Relaxed structures: InAs0.5P0.5/In0.875Al0.125As on InP(001)

Each layer is strained to the substrate's lattice, and an alloy is one quasirandom cell.

A superlattice of the two layers (Al3As38In45P10), relaxed in r2SCAN:
96
Lattice="8.3226 0 0 0 8.3226 0 0 0 36.8479" pbc="T T T"
In 4.155 0.007 0.711
In 0.005 8.313 0.688
In 0.043 4.172 0.765
In 4.12 4.157 0.762
P 2.085 4.172 2.278
As 6.239 4.169 2.285
As 2.076 8.316 2.279
As 6.245 8.315 2.269
In 2.079 2.13 3.782
In 6.246 2.077 3.832
In 2.116 6.196 3.816
In 6.204 6.244 3.865
As 0.018 2.098 5.377
As 4.146 2.094 5.372
As 0.015 6.227 5.369
P 4.144 6.226 5.354
In 4.16 4.21 6.909
In 0.05 8.32 6.914
In 4.115 8.271 6.861
In 0 4.166 6.964
P 2.096 4.177 8.408
P 6.226 4.179 8.407
P 2.099 8.305 8.407
As 6.228 8.307 8.404
In 2.123 2.079 9.852
In 6.198 2.125 9.901
In 2.081 6.241 9.9
In 6.244 6.198 9.948
As 0.015 2.086 11.407
P 4.144 2.093 11.388
P 0.017 6.233 11.4
P 4.146 6.228 11.386
In 4.16 8.32 12.832
In 0.052 4.21 12.934
In 4.113 4.163 12.871
In 0 8.27 12.92
P 2.106 4.18 14.425
As 6.221 4.179 14.408
As 2.119 8.302 14.452
As 6.202 8.3 14.451
In 2.11 2.136 15.926
In 6.214 2.099 15.968
In 2.163 6.183 15.988
In 6.158 6.216 16.03
As 0.013 2.087 17.466
As 0.012 6.233 17.467
As 4.148 2.191 17.571
P 4.146 6.129 17.6
In 0.001 4.16 19.038
Al 4.155 4.197 19.004
In 0.013 8.321 19.015
In 4.147 8.289 18.988
As 6.235 0 20.545
As 2.188 4.159 20.489
As 6.13 4.166 20.468
As 2.087 0.008 20.582
In 2.104 2.107 22.126
In 6.218 2.102 22.082
In 2.095 6.221 22.097
In 6.225 6.224 22.08
As 8.314 6.233 23.639
As 4.184 2.083 23.705
As 8.3 2.09 23.664
As 4.167 6.242 23.666
In 4.189 4.181 25.244
In 8.293 4.176 25.234
In 4.187 8.305 25.246
In 8.294 8.307 25.237
As 2.087 0.001 26.777
As 2.079 4.161 26.754
As 6.242 4.265 26.855
As 6.231 8.221 26.876
In 2.106 2.095 28.327
In 6.222 2.094 28.32
In 2.102 6.229 28.328
Al 6.224 6.228 28.326
As 8.221 6.243 29.745
As 0 2.076 29.843
As 4.266 6.145 29.837
As 4.167 2.177 29.932
Al 4.182 4.183 31.344
In 8.307 4.187 31.353
In 4.185 8.3 31.355
In 8.3 8.294 31.359
As 2.185 4.184 32.784
As 6.14 4.165 32.827
As 6.242 0 32.949
As 2.081 8.307 32.889
In 2.09 2.111 34.401
In 2.102 6.216 34.43
In 6.234 2.121 34.457
In 6.222 6.205 34.457
As 0.019 2.114 35.999
As 4.143 2.099 36.01
As 0.011 6.209 35.987
As 4.151 6.226 36.031
